Relaxed structures from a DFT study of Cu(dmap)2 adsorbed on Al-terminated θ-CuAl2(001) precovered with 3.8 CH3 per nm²

They can include metastable forms and reference structures, such as a clean host or a free molecule. Learned potentials proposed many of the starting structures, and made any amorphous part.

A slab (Al80C17Cu31H45N2O2), relaxed in rev-vdW-DF2 with the first 60 atoms held:
177
Lattice="13.5152 0 0 0 13.5152 0 0 0 25" pbc="T T F"
Al 2.275 0.068 6
Al 5.474 0.428 6
Al 13.447 2.275 6
Al 3.131 2.635 6
Al 7.681 2.771 6
Al 10.88 3.131 6
Al 5.338 4.978 6
Al 8.537 5.338 6
Al 13.087 5.474 6
Al 2.771 5.834 6
Al 10.744 7.681 6
Al 0.428 8.041 6
Al 4.978 8.177 6
Al 8.177 8.537 6
Al 2.635 10.384 6
Al 5.834 10.744 6
Al 10.384 10.88 6
Al 0.068 11.24 6
Al 8.041 13.087 6
Al 11.24 13.447 6
Cu 0 0 7.218
Cu 9.461 1.352 7.218
Cu 5.406 2.703 7.218
Cu 1.352 4.055 7.218
Cu 10.812 5.406 7.218
Cu 6.758 6.758 7.218
Cu 2.703 8.109 7.218
Cu 12.164 9.461 7.218
Cu 8.109 10.812 7.218
Cu 4.055 12.164 7.218
Al 3.987 0.924 8.435
Al 7.186 1.284 8.435
Al 11.736 1.419 8.435
Al 1.419 1.779 8.435
Al 9.393 3.627 8.435
Al 12.591 3.987 8.435
Al 3.627 4.122 8.435
Al 6.826 4.482 8.435
Al 1.284 6.33 8.435
Al 4.482 6.69 8.435
Al 9.033 6.826 8.435
Al 12.232 7.186 8.435
Al 6.69 9.033 8.435
Al 9.889 9.393 8.435
Al 0.924 9.529 8.435
Al 4.122 9.889 8.435
Al 12.096 11.736 8.435
Al 1.779 12.096 8.435
Al 6.33 12.232 8.435
Al 9.529 12.591 8.435
Cu 0 0 9.653
Cu 9.461 1.352 9.653
Cu 5.406 2.703 9.653
Cu 1.352 4.055 9.653
Cu 10.812 5.406 9.653
Cu 6.758 6.758 9.653
Cu 2.703 8.109 9.653
Cu 12.164 9.461 9.653
Cu 8.109 10.812 9.653
Cu 4.055 12.164 9.653
Al 10.91 3.088 10.749
Al 13.109 5.497 10.742
Al 2.841 5.816 10.731
Al 10.394 10.967 10.716
Al 5.486 0.41 10.775
Al 13.455 2.252 10.788
Al 7.672 2.757 10.849
Al 5.373 4.967 10.829
Al 8.511 5.293 10.779
Al 10.678 7.703 10.805
Al 0.434 8.087 10.826
Al 4.965 8.173 10.819
Al 2.543 10.427 10.813
Al 8.05 13.06 10.844
Al 2.251 0.091 10.903
Al 3.123 2.561 10.874
Al 8.165 8.525 10.868
Al 5.829 10.782 10.858
Al 0.039 11.262 10.927
Al 11.238 13.498 10.864
Cu 5.394 2.691 12.116
Cu 1.339 3.969 12.084
Cu 10.778 5.396 12.061
Cu 12.16 9.435 12.142
Cu 4.027 12.191 12.116
Cu 13.447 0.036 12.171
Cu 9.452 1.279 12.159
Cu 6.723 6.717 12.185
Cu 2.664 8.097 12.166
Cu 8.051 10.848 12.17
Al 12.43 3.793 12.897
Al 3.645 4.332 12.934
Al 12.318 7.036 12.904
Al 7.114 1.02 12.96
Al 9.322 3.577 13.016
Al 1.293 6.203 12.992
Al 6.559 9.033 13.008
Al 9.864 9.458 12.999
Al 4.116 9.877 12.96
Al 11.768 11.769 12.991
Al 1.744 12.113 13.124
Al 8.985 6.658 13.154
Al 4.4 0.776 13.36
Al 6.564 4.476 13.389
Al 4.483 6.839 13.406
Al 0.83 1.95 13.465
Al 0.694 8.906 13.528
Al 6.163 11.951 13.545
Al 11.546 1.18 13.557
Al 9.227 12.61 13.572
O 9.463 8.116 14.319
Cu 8.59 4.891 14.855
C 1.599 11.984 15.105
O 6.483 4.412 15.201
C 4.284 1.085 15.33
H 11.23 7.688 15.339
C 1.198 2.315 15.402
H 11.481 5.569 15.38
H 10.727 10.158 15.426
H 0.581 11.751 15.446
H 4.021 2.13 15.537
H 2.18 2.79 15.53
C 0.481 9.013 15.532
C 5.833 11.591 15.508
H 1.838 12.999 15.459
C 11.463 1.187 15.569
H 4.475 4.401 15.578
H 2.203 7.133 15.608
C 10.209 8.051 15.57
H 3.662 9.004 15.629
H 2.307 11.289 15.58
C 8.949 12.633 15.566
H 5.302 0.917 15.714
H 0.436 3.046 15.717
H 2.812 5.463 15.741
N 4.308 6.986 15.668
H 4.762 11.405 15.693
H 13.214 9.752 15.765
H 8.452 0.037 15.916
H 3.598 0.431 15.884
H 10.429 1.359 15.903
H 12.092 2.005 15.948
H 0.14 8.034 15.907
H 5.413 8.783 15.862
H 6.404 10.72 15.868
H 8.333 11.781 15.881
H 11.823 0.252 16.027
H 1.137 1.444 16.07
C 5.415 4.699 16.088
C 2.968 6.498 16.072
H 6.33 6.647 16.128
C 4.425 8.389 16.125
H 1.379 9.304 16.096
H 6.13 12.455 16.12
H 9.922 12.559 16.072
C 10.301 9.451 16.158
C 11.046 5.235 16.332
H 11.08 4.138 16.353
N 9.635 5.673 16.442
C 5.354 6.206 16.393
H 9.306 9.821 16.448
C 9.544 7.149 16.607
H 8.477 7.418 16.673
H 10.957 9.459 17.041
H 5.695 2.817 17.111
H 11.641 5.636 17.177
H 2.864 6.554 17.172
H 4.281 8.446 17.221
C 5.536 3.872 17.364
H 9.022 3.967 17.541
H 5.185 6.372 17.477
H 10.011 7.4 17.581
C 9.055 5.059 17.659
H 8.037 5.436 17.808
H 4.612 3.951 17.958
H 6.372 4.212 17.992
H 9.665 5.311 18.547

A slab (Al80C17Cu31H45N2O2), relaxed in rev-vdW-DF2 with the first 60 atoms held:
177
Lattice="13.5152 0 0 0 13.5152 0 0 0 25" pbc="T T F"
Al 2.275 0.068 6
Al 5.474 0.428 6
Al 13.447 2.275 6
Al 3.131 2.635 6
Al 7.681 2.771 6
Al 10.88 3.131 6
Al 5.338 4.978 6
Al 8.537 5.338 6
Al 13.087 5.474 6
Al 2.771 5.834 6
Al 10.744 7.681 6
Al 0.428 8.041 6
Al 4.978 8.177 6
Al 8.177 8.537 6
Al 2.635 10.384 6
Al 5.834 10.744 6
Al 10.384 10.88 6
Al 0.068 11.24 6
Al 8.041 13.087 6
Al 11.24 13.447 6
Cu 0 0 7.218
Cu 9.461 1.352 7.218
Cu 5.406 2.703 7.218
Cu 1.352 4.055 7.218
Cu 10.812 5.406 7.218
Cu 6.758 6.758 7.218
Cu 2.703 8.109 7.218
Cu 12.164 9.461 7.218
Cu 8.109 10.812 7.218
Cu 4.055 12.164 7.218
Al 3.987 0.924 8.435
Al 7.186 1.284 8.435
Al 11.736 1.419 8.435
Al 1.419 1.779 8.435
Al 9.393 3.627 8.435
Al 12.591 3.987 8.435
Al 3.627 4.122 8.435
Al 6.826 4.482 8.435
Al 1.284 6.33 8.435
Al 4.482 6.69 8.435
Al 9.033 6.826 8.435
Al 12.232 7.186 8.435
Al 6.69 9.033 8.435
Al 9.889 9.393 8.435
Al 0.924 9.529 8.435
Al 4.122 9.889 8.435
Al 12.096 11.736 8.435
Al 1.779 12.096 8.435
Al 6.33 12.232 8.435
Al 9.529 12.591 8.435
Cu 0 0 9.653
Cu 9.461 1.352 9.653
Cu 5.406 2.703 9.653
Cu 1.352 4.055 9.653
Cu 10.812 5.406 9.653
Cu 6.758 6.758 9.653
Cu 2.703 8.109 9.653
Cu 12.164 9.461 9.653
Cu 8.109 10.812 9.653
Cu 4.055 12.164 9.653
Al 5.538 0.412 10.748
Al 3.128 2.573 10.731
Al 10.737 7.7 10.744
Al 2.273 0.016 10.847
Al 13.408 2.272 10.759
Al 10.86 3.119 10.817
Al 5.33 4.986 10.771
Al 8.539 5.282 10.782
Al 2.761 5.855 10.809
Al 5.007 8.257 10.804
Al 8.197 8.558 10.801
Al 0.135 11.214 10.832
Al 8.056 13.096 10.804
Al 11.238 13.465 10.828
Al 7.714 2.74 10.899
Al 13.092 5.524 10.889
Al 0.424 8.013 10.891
Al 2.643 10.389 10.89
Al 5.857 10.757 10.885
Al 10.367 10.858 10.857
Cu 5.519 2.713 12.106
Cu 1.353 4.153 12.139
Cu 10.844 5.354 12.074
Cu 6.831 6.839 12.08
Cu 2.741 8.097 12.117
Cu 12.171 9.456 12.104
Cu 4.07 12.184 12.117
Cu 0.065 0.009 12.214
Cu 9.477 1.412 12.194
Cu 8.126 10.734 12.21
Al 9.211 6.968 12.894
Al 11.993 11.794 12.934
Al 4.14 0.996 13.038
Al 1.583 1.874 12.961
Al 12.562 3.688 12.951
Al 3.708 4.102 12.969
Al 6.954 4.574 13.018
Al 4.604 6.602 12.967
Al 6.415 12.437 13.002
Al 0.975 9.551 13.089
Al 4.241 9.887 13.062
Al 9.508 12.621 13.055
Al 12.056 7.235 13.188
Al 9.646 3.656 13.418
Al 11.663 1.194 13.458
Al 7.296 1.396 13.462
Al 1.945 6.19 13.529
Al 10.103 9.619 13.544
Al 7.357 8.781 13.578
Al 2.103 12.761 13.582
Cu 7.688 3.753 15.048
C 4.465 9.811 15.038
C 0.763 9.88 15.046
C 12.127 6.756 15.132
O 9.846 3.798 15.202
O 7.535 1.584 15.253
H 12.735 5.857 15.311
H 0.244 10.827 15.256
H 11.082 6.504 15.378
H 4.468 8.787 15.438
H 0.099 9.07 15.383
H 3.571 10.316 15.43
H 5.344 10.348 15.422
C 1.867 6.256 15.529
C 10.322 9.858 15.534
H 0.313 0.68 15.627
H 4.747 3.166 15.63
C 7.267 8.445 15.558
H 1.683 9.84 15.642
C 2.358 12.773 15.587
N 11.749 1.019 15.664
H 13.376 2.4 15.725
H 11.821 3.649 15.703
H 12.232 12.468 15.656
H 12.461 7.547 15.817
H 8.143 7.841 15.838
H 6.363 7.867 15.804
H 11.324 10.232 15.794
H 3.333 12.309 15.807
H 2.418 0.303 15.93
H 5.581 1.215 15.876
H 4.908 4.91 15.926
H 1.498 5.304 15.946
H 2.892 6.418 15.901
H 1.24 7.069 15.915
H 9.569 10.55 15.946
H 10.499 12.827 15.865
H 10.192 8.889 16.039
C 13.125 1.39 16.075
H 9.747 1.532 16.104
C 10.831 3.389 16.131
C 11.514 13.147 16.133
H 7.271 9.358 16.172
H 1.596 12.252 16.184
H 6.913 12.656 16.157
C 6.612 1.276 16.291
C 10.755 1.875 16.386
C 5.047 3.917 16.373
N 6.467 3.741 16.739
C 6.95 13.445 16.923
H 13.214 1.345 17.176
H 10.573 5.229 17.241
H 6.688 5.781 17.234
H 11.641 13.096 17.23
C 6.68 2.398 17.331
H 4.399 3.825 17.268
H 7.966 13.464 17.348
C 10.666 4.154 17.44
H 10.901 1.671 17.466
C 6.83 4.798 17.704
H 6.236 13.186 17.72
H 7.687 2.389 17.779
H 9.77 3.81 17.98
H 7.883 4.697 17.99
H 5.942 2.218 18.14
H 11.536 3.992 18.094
H 6.199 4.738 18.612

A slab (Al80C17Cu31H45N2O2), relaxed in rev-vdW-DF2 with the first 60 atoms held:
177
Lattice="13.5152 0 0 0 13.5152 0 0 0 25" pbc="T T F"
Al 2.275 0.068 6
Al 5.474 0.428 6
Al 13.447 2.275 6
Al 3.131 2.635 6
Al 7.681 2.771 6
Al 10.88 3.131 6
Al 5.338 4.978 6
Al 8.537 5.338 6
Al 13.087 5.474 6
Al 2.771 5.834 6
Al 10.744 7.681 6
Al 0.428 8.041 6
Al 4.978 8.177 6
Al 8.177 8.537 6
Al 2.635 10.384 6
Al 5.834 10.744 6
Al 10.384 10.88 6
Al 0.068 11.24 6
Al 8.041 13.087 6
Al 11.24 13.447 6
Cu 0 0 7.218
Cu 9.461 1.352 7.218
Cu 5.406 2.703 7.218
Cu 1.352 4.055 7.218
Cu 10.812 5.406 7.218
Cu 6.758 6.758 7.218
Cu 2.703 8.109 7.218
Cu 12.164 9.461 7.218
Cu 8.109 10.812 7.218
Cu 4.055 12.164 7.218
Al 3.987 0.924 8.435
Al 7.186 1.284 8.435
Al 11.736 1.419 8.435
Al 1.419 1.779 8.435
Al 9.393 3.627 8.435
Al 12.591 3.987 8.435
Al 3.627 4.122 8.435
Al 6.826 4.482 8.435
Al 1.284 6.33 8.435
Al 4.482 6.69 8.435
Al 9.033 6.826 8.435
Al 12.232 7.186 8.435
Al 6.69 9.033 8.435
Al 9.889 9.393 8.435
Al 0.924 9.529 8.435
Al 4.122 9.889 8.435
Al 12.096 11.736 8.435
Al 1.779 12.096 8.435
Al 6.33 12.232 8.435
Al 9.529 12.591 8.435
Cu 0 0 9.653
Cu 9.461 1.352 9.653
Cu 5.406 2.703 9.653
Cu 1.352 4.055 9.653
Cu 10.812 5.406 9.653
Cu 6.758 6.758 9.653
Cu 2.703 8.109 9.653
Cu 12.164 9.461 9.653
Cu 8.109 10.812 9.653
Cu 4.055 12.164 9.653
Al 10.953 3.085 10.701
Al 2.823 5.815 10.724
Al 2.502 10.455 10.717
Al 10.419 10.976 10.688
Al 3.121 2.551 10.848
Al 7.686 2.763 10.819
Al 5.363 4.985 10.814
Al 8.52 5.295 10.765
Al 13.1 5.466 10.794
Al 10.713 7.699 10.838
Al 0.423 8.039 10.797
Al 4.967 8.181 10.799
Al 5.818 10.773 10.801
Al 5.5 0.436 10.898
Al 13.496 2.217 10.853
Al 8.187 8.522 10.854
Al 13.485 11.301 10.946
Al 7.996 13.11 10.9
Al 11.287 13.507 10.889
Al 2.215 0.036 11.002
Cu 9.478 1.32 12.099
Cu 5.434 2.748 12.107
Cu 1.322 3.951 12.126
Cu 10.817 5.45 12.079
Cu 2.692 8.054 12.102
Cu 12.147 9.453 12.127
Cu 8.041 10.835 12.13
Cu 4.022 12.208 12.124
Cu 6.707 6.734 12.177
Cu 13.481 13.491 12.316
Al 12.376 3.765 12.909
Al 3.63 4.375 12.914
Al 3.999 9.902 12.946
Al 9.774 12.431 12.949
Al 9.347 3.632 12.952
Al 1.312 6.238 13.034
Al 12.405 7.136 12.997
Al 6.512 9.038 12.968
Al 9.886 9.476 12.989
Al 0.996 9.666 12.96
Al 3.953 0.987 13.089
Al 8.977 6.687 13.137
Al 7.271 1.51 13.251
Al 6.528 4.548 13.426
Al 4.451 6.884 13.417
Al 6.082 11.731 13.458
Al 1.865 12.162 13.537
Al 11.485 1.157 13.597
Al 0.726 1.979 13.609
Al 12.295 11.534 13.597
O 9.402 8.148 14.295
Cu 8.613 4.916 14.814
C 3.861 1.413 15.032
C 7.568 1.292 15.217
H 3.915 2.504 15.167
O 6.406 4.565 15.231
H 11.453 6.012 15.364
H 8.023 0.322 15.458
H 4.775 0.979 15.462
H 8.293 2.076 15.488
H 9.737 10.423 15.539
C 6.181 11.857 15.455
C 2.258 12.136 15.514
H 3.01 1.026 15.594
C 11.198 1.026 15.585
C 0.85 2.364 15.58
H 4.382 4.571 15.56
H 2.151 7.384 15.588
H 3.664 9.186 15.613
C 12.475 11.294 15.588
N 4.251 7.145 15.672
H 10.962 8.203 15.664
C 9.856 8.256 15.672
H 3.339 12.236 15.691
H 10.378 0.342 15.848
H 6.67 1.431 15.833
H 1.702 3.03 15.782
H 2.691 5.692 15.762
H 5.416 8.909 15.808
H 12.704 10.244 15.84
H 7.216 11.703 15.798
H 13.442 2.887 15.874
H 5.551 11.067 15.891
H 1.932 11.155 15.896
H 5.831 12.813 15.862
H 10.931 2.03 15.961
H 13.264 11.924 16.019
H 12.106 0.697 16.112
C 5.317 4.842 16.095
C 2.886 6.726 16.074
C 4.42 8.553 16.1
H 11.531 11.576 16.077
H 1.742 12.907 16.106
H 0.947 1.471 16.216
H 11.277 4.476 16.236
H 6.247 6.775 16.194
C 9.412 9.613 16.21
C 11.07 5.553 16.286
H 8.314 9.655 16.282
N 9.611 5.761 16.401
C 5.261 6.343 16.425
C 9.283 7.195 16.612
H 8.185 7.283 16.621
H 5.507 2.932 17.088
H 11.594 5.985 17.162
H 2.776 6.806 17.171
H 4.301 8.633 17.197
H 9.849 9.809 17.2
H 9.278 3.932 17.422
C 5.392 3.99 17.357
H 5.062 6.499 17.505
C 9.122 5.008 17.581
H 9.644 7.479 17.623
H 8.051 5.196 17.715
H 4.469 4.1 17.948
H 6.241 4.279 17.995
H 9.664 5.323 18.493

A slab (Al80C17Cu31H45N2O2), relaxed in rev-vdW-DF2 with the first 60 atoms held:
177
Lattice="13.5152 0 0 0 13.5152 0 0 0 25" pbc="T T F"
Al 2.275 0.068 6
Al 5.474 0.428 6
Al 13.447 2.275 6
Al 3.131 2.635 6
Al 7.681 2.771 6
Al 10.88 3.131 6
Al 5.338 4.978 6
Al 8.537 5.338 6
Al 13.087 5.474 6
Al 2.771 5.834 6
Al 10.744 7.681 6
Al 0.428 8.041 6
Al 4.978 8.177 6
Al 8.177 8.537 6
Al 2.635 10.384 6
Al 5.834 10.744 6
Al 10.384 10.88 6
Al 0.068 11.24 6
Al 8.041 13.087 6
Al 11.24 13.447 6
Cu 0 0 7.218
Cu 9.461 1.352 7.218
Cu 5.406 2.703 7.218
Cu 1.352 4.055 7.218
Cu 10.812 5.406 7.218
Cu 6.758 6.758 7.218
Cu 2.703 8.109 7.218
Cu 12.164 9.461 7.218
Cu 8.109 10.812 7.218
Cu 4.055 12.164 7.218
Al 3.987 0.924 8.435
Al 7.186 1.284 8.435
Al 11.736 1.419 8.435
Al 1.419 1.779 8.435
Al 9.393 3.627 8.435
Al 12.591 3.987 8.435
Al 3.627 4.122 8.435
Al 6.826 4.482 8.435
Al 1.284 6.33 8.435
Al 4.482 6.69 8.435
Al 9.033 6.826 8.435
Al 12.232 7.186 8.435
Al 6.69 9.033 8.435
Al 9.889 9.393 8.435
Al 0.924 9.529 8.435
Al 4.122 9.889 8.435
Al 12.096 11.736 8.435
Al 1.779 12.096 8.435
Al 6.33 12.232 8.435
Al 9.529 12.591 8.435
Cu 0 0 9.653
Cu 9.461 1.352 9.653
Cu 5.406 2.703 9.653
Cu 1.352 4.055 9.653
Cu 10.812 5.406 9.653
Cu 6.758 6.758 9.653
Cu 2.703 8.109 9.653
Cu 12.164 9.461 9.653
Cu 8.109 10.812 9.653
Cu 4.055 12.164 9.653
Al 10.407 10.975 10.716
Al 2.248 0.018 10.826
Al 5.455 0.414 10.847
Al 13.434 2.255 10.759
Al 3.135 2.554 10.79
Al 10.901 3.101 10.759
Al 5.34 4.992 10.814
Al 8.529 5.294 10.792
Al 13.14 5.505 10.76
Al 2.771 5.846 10.831
Al 10.732 7.686 10.826
Al 0.458 8.09 10.816
Al 4.954 8.168 10.824
Al 8.218 8.512 10.838
Al 2.573 10.395 10.839
Al 7.678 2.762 10.873
Al 5.822 10.806 10.871
Al 0.084 11.238 10.896
Al 8.039 13.079 10.852
Al 11.249 13.509 10.877
Cu 13.489 0 12.13
Cu 5.395 2.7 12.114
Cu 1.37 4.057 12.078
Cu 10.848 5.384 12.069
Cu 12.196 9.443 12.132
Cu 9.471 1.289 12.165
Cu 6.772 6.713 12.189
Cu 2.673 8.019 12.248
Cu 8.092 10.865 12.169
Cu 4.009 12.208 12.173
Al 12.533 3.705 12.901
Al 12.436 7.021 12.882
Al 6.587 9.064 12.928
Al 7.093 1.04 12.97
Al 1.556 1.803 12.976
Al 3.706 4.351 12.954
Al 9.895 9.452 12.991
Al 4.113 9.874 12.988
Al 11.831 11.775 12.967
Al 9.421 3.569 13.05
Al 9.049 6.644 13.163
Al 6.627 4.442 13.38
Al 4.188 0.955 13.473
Al 11.657 1.164 13.527
Al 1.421 6.058 13.546
Al 4.616 6.913 13.492
Al 0.725 8.873 13.517
Al 6.175 11.99 13.539
Al 1.925 12.687 13.468
Al 9.266 12.653 13.563
O 9.511 8.114 14.322
Cu 8.631 4.887 14.869
O 6.556 4.299 15.197
H 0.2 4.748 15.344
H 11.512 5.58 15.297
H 11.31 7.71 15.297
C 4.412 1.226 15.447
C 1.121 5.351 15.425
H 10.796 10.172 15.391
C 1.667 12.381 15.419
C 11.889 1.129 15.523
C 0.639 9.221 15.488
C 5.939 11.78 15.529
H 4.591 4.694 15.645
C 10.292 8.063 15.554
H 6.39 8.763 15.609
H 0.678 11.96 15.644
C 9.103 12.753 15.565
H 5.462 1.413 15.719
H 3.819 2.119 15.712
H 4.719 9.365 15.709
H 13.334 9.919 15.716
H 12.747 1.778 15.771
H 1.905 4.654 15.766
N 4.905 7.256 15.757
H 4.883 11.595 15.783
H 12.097 0.128 15.93
H 8.664 0.196 15.889
H 2.873 7.804 15.94
H 1.558 9.64 15.921
H 6.551 10.969 15.95
H 2.436 11.736 15.871
H 1.727 13.37 15.9
H 4.038 0.383 16.044
H 10.995 1.528 16.03
H 6.854 6.531 15.959
H 0.42 8.266 15.993
H 8.476 11.946 15.965
H 6.241 12.711 16.027
H 10.101 12.669 16.019
C 5.593 4.804 16.113
C 5.41 8.603 16.083
C 10.381 9.469 16.132
H 0.953 6.114 16.203
H 11.153 4.139 16.271
C 11.121 5.237 16.263
H 3.221 6.097 16.304
N 9.719 5.685 16.437
C 5.859 6.296 16.371
C 3.587 7.118 16.412
H 9.387 9.835 16.43
C 9.665 7.161 16.616
H 8.612 7.452 16.75
H 11.048 9.488 17.007
H 11.755 5.627 17.083
H 5.448 2.937 17.2
H 5.512 8.712 17.181
C 5.605 4.001 17.409
H 5.877 6.507 17.46
H 3.674 7.364 17.488
H 9.142 3.981 17.558
H 10.194 7.394 17.564
C 9.194 5.071 17.679
H 6.56 4.113 17.941
H 8.191 5.46 17.889
H 4.799 4.347 18.076
H 9.854 5.309 18.535

A slab (Al80C7Cu30H21), relaxed in rev-vdW-DF2 with the first 60 atoms held:
138
Lattice="13.5152 0 0 0 13.5152 0 0 0 25" pbc="T T F"
Al 2.275 0.068 6
Al 5.474 0.428 6
Al 13.447 2.275 6
Al 3.131 2.635 6
Al 7.681 2.771 6
Al 10.88 3.131 6
Al 5.338 4.978 6
Al 8.537 5.338 6
Al 13.087 5.474 6
Al 2.771 5.834 6
Al 10.744 7.681 6
Al 0.428 8.041 6
Al 4.978 8.177 6
Al 8.177 8.537 6
Al 2.635 10.384 6
Al 5.834 10.744 6
Al 10.384 10.88 6
Al 0.068 11.24 6
Al 8.041 13.087 6
Al 11.24 13.447 6
Cu 0 0 7.218
Cu 9.461 1.352 7.218
Cu 5.406 2.703 7.218
Cu 1.352 4.055 7.218
Cu 10.812 5.406 7.218
Cu 6.758 6.758 7.218
Cu 2.703 8.109 7.218
Cu 12.164 9.461 7.218
Cu 8.109 10.812 7.218
Cu 4.055 12.164 7.218
Al 3.987 0.924 8.435
Al 7.186 1.284 8.435
Al 11.736 1.419 8.435
Al 1.419 1.779 8.435
Al 9.393 3.627 8.435
Al 12.591 3.987 8.435
Al 3.627 4.122 8.435
Al 6.826 4.482 8.435
Al 1.284 6.33 8.435
Al 4.482 6.69 8.435
Al 9.033 6.826 8.435
Al 12.232 7.186 8.435
Al 6.69 9.033 8.435
Al 9.889 9.393 8.435
Al 0.924 9.529 8.435
Al 4.122 9.889 8.435
Al 12.096 11.736 8.435
Al 1.779 12.096 8.435
Al 6.33 12.232 8.435
Al 9.529 12.591 8.435
Cu 0 0 9.653
Cu 9.461 1.352 9.653
Cu 5.406 2.703 9.653
Cu 1.352 4.055 9.653
Cu 10.812 5.406 9.653
Cu 6.758 6.758 9.653
Cu 2.703 8.109 9.653
Cu 12.164 9.461 9.653
Cu 8.109 10.812 9.653
Cu 4.055 12.164 9.653
Al 5.481 0.404 10.794
Al 13.459 2.252 10.801
Al 7.681 2.738 10.837
Al 10.91 3.081 10.764
Al 5.346 4.961 10.813
Al 8.527 5.294 10.815
Al 13.097 5.498 10.777
Al 2.812 5.814 10.775
Al 10.722 7.704 10.789
Al 0.43 8.077 10.842
Al 4.991 8.221 10.774
Al 8.191 8.545 10.804
Al 10.382 10.936 10.773
Al 8.055 13.056 10.841
Al 2.267 0.083 10.905
Al 3.124 2.56 10.874
Al 2.574 10.414 10.851
Al 5.838 10.799 10.889
Al 0.067 11.257 10.905
Al 11.238 13.476 10.859
Cu 5.393 2.659 12.127
Cu 1.354 3.975 12.103
Cu 10.768 5.378 12.1
Cu 6.785 6.723 12.11
Cu 2.649 8.098 12.133
Cu 8.071 10.84 12.149
Cu 4.048 12.168 12.142
Cu 13.465 0.029 12.155
Cu 9.47 1.276 12.163
Cu 12.21 9.452 12.155
Al 12.438 3.794 12.931
Al 7.143 1.008 12.971
Al 3.661 4.223 13.042
Al 1.236 6.21 13.014
Al 12.218 7.083 13.021
Al 6.652 8.984 13.049
Al 4.169 9.803 13.015
Al 11.819 11.765 12.994
Al 9.362 3.573 13.094
Al 6.878 4.433 13.092
Al 4.507 6.71 13.084
Al 9.078 6.937 13.055
Al 9.897 9.447 13.097
Al 1.762 12.124 13.137
Al 4.456 0.739 13.436
Al 0.856 1.929 13.461
Al 11.563 1.145 13.556
Al 0.722 8.871 13.577
Al 6.205 11.915 13.566
Al 9.243 12.584 13.567
C 1.604 11.945 15.105
C 4.364 1.071 15.402
C 1.202 2.205 15.403
H 0.586 11.701 15.438
C 5.876 11.482 15.504
H 1.844 12.949 15.489
C 11.46 1.162 15.557
H 4.288 2.151 15.598
H 2.228 2.535 15.602
C 0.77 8.871 15.571
H 2.309 11.236 15.56
C 9.06 12.389 15.554
H 0.528 3.018 15.719
H 4.794 11.398 15.696
H 5.321 0.729 15.824
H 6.346 10.535 15.809
H 8.563 11.434 15.779
H 3.557 0.555 15.937
H 10.412 1.186 15.887
H 11.956 2.069 15.932
H 0.507 7.859 15.914
H 11.948 0.292 16.023
H 0.986 1.326 16.026
H 1.768 9.113 15.964
H 0.046 9.574 16.007
H 10.066 12.359 15.997
H 8.493 13.194 16.047
H 6.271 12.276 16.156
